Relaxed surfaces of BaMnO3 (P63/mmc)

Miller indices refer to the conventional cell with roughly a = 5.7 Å, c = 9.2 Å. A slab's termination, or an adsorbate's site, needn't be the most stable one. Unless it was free, the lattice is the bulk crystal's, which may come from another functional.

A (10-10) slab (12 Ba, 12 Mn and 36 O atoms), relaxed in r2SCAN+U:
60
Lattice="5.6469 0 0 0 9.2272 0 0 0 30.4711" pbc="T T F"
O 2.823 4.541 8.056
Ba 0 4.998 8.056
O 1.608 6.892 8.917
O 4.039 6.892 8.917
Mn 2.823 5.583 9.506
Ba 2.823 2.31 9.569
O 0 2.338 9.688
Mn 2.823 8.069 9.745
O 1.465 0.015 10.3
O 4.181 0.015 10.3
O 1.389 4.596 10.37
O 4.258 4.596 10.37
Mn 0 1.015 11.066
O 2.823 6.935 11.115
Mn 0 3.557 11.153
Ba 0 6.951 11.189
O 1.236 2.272 11.822
O 4.411 2.272 11.822
O 0 9.208 12.749
Ba 2.823 0.05 12.814
O 0 4.586 12.813
Ba 2.823 4.627 12.808
O 1.229 6.907 13.721
O 4.418 6.907 13.721
Ba 0 2.299 14.401
Mn 0 5.642 14.427
Mn 0 8.182 14.411
O 2.823 2.314 14.625
O 1.409 9.226 15.219
O 4.238 9.226 15.219
O 1.414 4.612 15.252
O 4.233 4.612 15.252
O 0 6.927 15.846
Mn 2.823 1.028 16.044
Mn 2.823 3.569 16.061
Ba 2.823 6.912 16.07
O 1.595 2.293 16.75
O 4.052 2.293 16.75
Ba 0 0.014 17.663
O 2.823 4.595 17.722
Ba 0 4.664 17.657
O 2.823 9.199 17.658
O 1.588 6.886 18.649
O 4.059 6.886 18.649
Ba 2.823 2.337 19.282
Mn 2.823 8.171 19.318
O 0 2.322 19.356
Mn 2.823 5.628 19.405
O 1.435 9.209 20.101
O 4.212 9.209 20.101
O 1.358 4.629 20.171
O 4.289 4.629 20.171
Mn 0 3.455 20.726
O 2.823 6.951 20.783
Ba 0 6.924 20.902
Mn 0 0.97 20.965
O 1.215 2.279 21.554
O 4.432 2.279 21.554
Ba 2.823 0.385 22.415
O 0 9.155 22.415

A (10-10) slab (12 Ba, 12 Mn and 36 O atoms, net moment 2 μB), relaxed in r2SCAN+U with the first 20 atoms held:
60
Lattice="5.6469 0 0 0 9.2272 0 0 0 29.5507" pbc="T T F"
O 1.229 6.92 12.79
O 4.418 6.92 12.79
Ba 0 2.307 13.5
Mn 0 5.651 13.5
Mn 0 8.19 13.5
O 2.823 2.307 13.711
O 1.412 0 14.315
O 4.235 0 14.315
O 1.412 4.614 14.315
O 4.235 4.614 14.315
O 0 6.92 14.92
Mn 2.823 1.037 15.13
Mn 2.823 3.576 15.13
Ba 2.823 6.92 15.13
O 1.594 2.307 15.84
O 4.053 2.307 15.84
Ba 0 0 16.76
O 2.823 0 16.76
Ba 0 4.614 16.76
O 2.823 4.614 16.76
O 1.753 6.89 7.927
O 3.894 6.89 7.927
Ba 2.823 2.321 8.662
Mn 2.823 8.253 8.714
O 0 2.317 8.808
Mn 2.823 5.694 8.912
O 1.441 0.056 9.439
O 4.206 0.056 9.439
O 1.462 4.563 9.398
O 4.185 4.563 9.398
Mn 0 1.038 10.183
Mn 0 3.573 10.194
Ba 0 6.928 10.202
O 2.823 6.77 10.31
O 1.236 2.32 10.915
O 4.411 2.32 10.915
Ba 2.823 0.001 11.907
O 0 4.631 11.85
Ba 2.823 4.554 11.938
O 0 9.22 11.862
O 1.588 6.921 17.704
O 4.059 6.921 17.704
Ba 2.823 2.307 18.328
Mn 2.823 5.648 18.397
Mn 2.823 8.193 18.396
O 0 2.307 18.573
O 1.446 0.01 19.199
O 4.201 0.01 19.199
O 1.446 4.603 19.199
O 4.201 4.603 19.199
O 2.823 6.92 19.881
Ba 0 6.92 19.989
Mn 0 1.035 20.052
Mn 0 3.579 20.052
O 1.265 2.307 20.755
O 4.382 2.307 20.755
Ba 2.823 0.227 21.467
Ba 2.823 4.387 21.467
O 0 4.695 21.492
O 0 9.145 21.492

A (10-12) slab (16 Ba, 16 Mn and 48 O atoms), relaxed in r2SCAN+U:
80
Lattice="5.6469 0 0 0 13.4463 0 0 0 29.2235" pbc="T T F"
O 0.052 4.856 7.511
Mn 0.03 6.401 8.131
O 4.134 11.646 8.147
O 1.268 7.691 8.546
O 4.417 7.673 8.544
Ba 2.868 0.391 9.039
O 5.627 0.224 9.149
Mn 5.399 11.762 9.32
Ba 2.827 9.734 9.383
O 2.896 3.081 9.642
O 0.022 9.91 9.639
Ba 0.048 3.241 9.686
O 0.026 6.037 9.934
Mn 0.012 8.051 9.933
Ba 2.851 5.897 10.126
O 1.291 12.154 10.558
O 4.41 12.187 10.758
Mn 0.104 0.094 11.061
O 1.482 1.367 11.222
O 1.429 8.088 11.246
O 4.246 8.095 11.214
O 4.31 1.391 11.265
Mn 2.894 2.688 11.423
O 1.639 4.072 11.873
O 4.109 4.083 11.881
Ba 0.075 10.298 12.382
O 2.876 10.132 12.511
Mn 2.863 8.232 12.55
O 2.863 6.332 12.886
O 0.114 13.07 12.945
Ba 0.04 6.35 12.969
Ba 2.895 13.075 12.956
Mn 2.866 4.411 13.297
O 2.873 2.54 13.403
Ba 0.054 2.38 13.512
O 4.112 8.575 13.945
O 1.655 8.588 13.976
Mn 2.898 9.97 14.404
O 1.454 4.553 14.607
O 4.277 4.554 14.616
O 1.49 11.278 14.627
O 4.313 11.275 14.596
Mn 0.074 12.583 14.819
O 4.479 0.519 15.247
O 1.288 0.532 15.278
Ba 2.877 6.728 15.711
O 0.05 6.567 15.82
Mn 0.042 4.696 15.926
O 0.039 2.775 16.337
Ba 2.864 2.758 16.254
Ba 0.072 9.479 16.267
O 2.937 9.483 16.278
Mn 0.04 0.875 16.673
O 0.052 12.421 16.712
Ba 2.899 12.256 16.841
O 1.286 5.024 17.342
O 4.462 5.036 17.35
Mn 0.07 6.42 17.8
O 1.422 1.012 18.01
O 4.253 1.019 17.977
O 1.487 7.716 17.958
O 4.305 7.74 18.001
Mn 2.928 9.013 18.162
O 1.587 10.366 18.465
O 4.114 10.399 18.665
Ba 0.027 3.21 19.097
Mn 2.836 1.056 19.29
O 2.849 3.07 19.289
Ba 2.872 5.867 19.537
O 0.072 6.026 19.581
O 2.845 12.643 19.585
Ba 0.003 12.82 19.84
Mn 2.576 10.792 19.903
O 2.803 8.883 20.074
Ba 0.044 8.717 20.184
O 1.593 1.434 20.679
O 4.091 1.417 20.677
Mn 2.853 2.706 21.092
O 1.311 10.907 21.076
O 2.878 4.251 21.712

A (20-21) slab (20 Ba, 20 Mn and 60 O atoms), relaxed in r2SCAN+U with the first 34 atoms held:
100
Lattice="5.6469 0 0 2.8235 19.0913 0 0 0 28.0119" pbc="T T F"
Mn 5.647 11.541 12.165
O 4.418 10.132 12.525
O 6.876 10.132 12.525
Ba 5.647 0.56 12.627
O 2.823 0.506 12.831
Ba 2.823 7.667 12.824
O 5.647 7.667 12.824
O 2.823 14.828 12.818
O 4.235 17.212 12.824
O 7.059 17.212 12.824
Ba 5.647 14.774 13.021
O 1.229 5.201 13.123
O 4.418 5.201 13.123
Mn 5.647 3.792 13.484
Mn 5.647 18.006 13.878
O 1.412 2.581 14.006
O 4.235 2.581 14.006
Ba 2.823 12.126 14.006
O 5.647 12.126 14.006
Mn 5.647 6.246 14.134
Mn 2.823 1.369 14.528
O 4.418 19.051 14.889
O 6.876 19.051 14.889
Ba 5.647 9.479 14.991
O 5.647 4.656 15.181
O 1.412 7.04 15.188
O 4.235 7.04 15.188
O 2.823 9.425 15.194
Ba 2.823 16.586 15.188
O 5.647 16.586 15.188
Ba 2.823 4.602 15.385
O 4.418 14.12 15.487
O 6.876 14.12 15.487
Mn 5.647 12.711 15.847
Ba 2.842 1.751 7.962
O 5.582 1.64 8.092
Ba 5.651 8.451 8.138
O 2.824 8.902 8.252
O 6.86 18.541 8.344
O 1.613 6.412 8.489
O 4.043 6.415 8.491
Mn 2.841 5.066 8.976
O 1.487 3.752 9.194
O 4.183 3.776 9.188
Mn 5.353 0.145 9.266
Mn 2.823 7.538 9.396
O 2.819 13.237 9.394
Ba 5.649 13.582 9.48
Mn 5.699 2.617 9.706
O 1.243 1.173 10.086
O 4.363 1.3 10.226
Ba 2.824 10.713 10.296
O 5.647 10.688 10.417
O 1.379 8.272 10.473
O 4.269 8.274 10.474
Ba 5.601 17.717 10.508
O 2.81 17.858 10.483
O 2.827 5.799 10.597
Ba 5.652 5.786 10.673
O 7.206 15.35 10.745
O 4.068 15.363 10.731
Mn 2.821 13.939 11.057
Mn 5.647 9.083 11.512
O 5.68 3.219 11.612
O 4.267 12.756 11.641
O 7.032 12.75 11.645
Ba 2.824 3.154 11.669
Mn 2.809 16.378 11.754
Ba 5.646 2.059 16.336
Mn 2.809 7.878 16.259
O 2.858 1.941 16.408
O 4.258 11.504 16.372
O 7.041 11.51 16.369
Mn 5.646 15.164 16.538
Mn 2.821 10.313 16.955
O 1.559 8.908 17.268
O 4.068 8.895 17.282
O 2.83 18.44 17.406
Ba 5.654 18.411 17.422
O 2.81 6.409 17.525
Ba 5.601 6.549 17.506
O 4.186 15.94 17.537
O 7.108 15.942 17.54
O 5.647 13.543 17.56
Ba 2.824 13.521 17.681
O 1.54 3.884 17.778
O 4.069 4.011 17.917
Mn 2.877 2.565 18.296
Mn 2.824 16.903 18.417
Ba 5.65 10.691 18.551
O 2.819 11.03 18.615
Mn 2.531 5.035 18.743
O 1.368 1.421 18.82
O 4.313 1.446 18.814
Mn 0.022 0.15 19.059
O 4.014 17.872 19.447
O 7.298 17.878 19.452
O 1.215 5.731 19.665
O 2.76 3.545 19.913
Ba 5.666 3.451 20.065

A (11-20) slab (16 Ba, 16 Mn and 48 O atoms), relaxed in r2SCAN+U:
80
Lattice="9.2272 0 0 0 9.7807 0 0 0 27.0938" pbc="T T F"
O 9.133 2.364 8.169
O 2.313 3.986 8.214
O 6.926 5.795 8.214
O 4.519 7.417 8.169
Mn 0.978 3.227 9.243
Mn 5.591 6.554 9.243
Ba 6.967 3.385 9.252
Ba 2.353 6.395 9.252
Ba 9.223 0.123 9.389
O 2.34 1.86 9.389
O 4.611 4.854 9.371
O 9.224 4.926 9.371
O 6.954 7.921 9.389
Ba 4.609 9.658 9.389
Mn 3.461 3.383 9.511
Mn 8.075 6.397 9.511
O 4.686 2.411 10.608
O 0.073 7.37 10.608
O 2.362 4.054 10.727
O 6.975 5.727 10.727
O 6.939 0.929 10.838
O 0.011 2.448 10.815
O 4.624 7.333 10.815
O 2.325 8.852 10.838
O 4.613 0.004 12.086
Mn 5.659 1.635 12.083
Mn 8.19 1.64 12.134
O 6.922 3.048 12.106
O 2.309 6.733 12.106
Mn 1.046 8.146 12.083
Mn 3.577 8.14 12.134
O 9.226 9.777 12.086
Ba 2.308 1.636 12.16
Ba 0.076 4.858 12.167
Ba 4.69 4.923 12.167
Ba 6.922 8.145 12.16
O 6.89 0.911 13.326
O 2.276 8.869 13.326
O 4.594 2.468 13.488
O 9.207 7.313 13.488
O 9.207 2.423 13.606
O 4.594 7.358 13.606
O 2.276 3.979 13.768
O 6.89 5.802 13.768
Ba 4.69 0.033 14.926
Ba 6.922 3.254 14.933
Ba 2.308 6.526 14.933
Ba 0.076 9.748 14.926
O 2.309 1.842 14.987
Mn 1.046 3.255 15.011
Mn 3.577 3.25 14.96
O 4.613 4.894 15.008
O 9.226 4.886 15.008
Mn 5.659 6.525 15.011
Mn 8.19 6.531 14.96
O 6.922 7.938 14.987
O 4.624 2.442 16.278
O 2.325 3.962 16.256
O 6.939 5.819 16.256
O 0.011 7.338 16.278
O 6.975 0.837 16.367
O 2.362 8.944 16.367
O 0.073 2.479 16.486
O 4.686 7.301 16.486
Mn 8.075 1.507 17.583
Mn 3.461 8.274 17.583
O 9.224 0.036 17.723
O 6.954 3.031 17.704
Ba 4.609 4.768 17.705
Ba 9.223 5.013 17.705
O 2.34 6.75 17.704
O 4.611 9.745 17.723
Ba 2.353 1.505 17.841
Ba 6.967 8.276 17.841
Mn 5.591 1.664 17.851
Mn 0.978 8.117 17.851
O 6.926 0.904 18.879
O 4.519 2.526 18.924
O 9.133 7.254 18.924
O 2.313 8.877 18.879
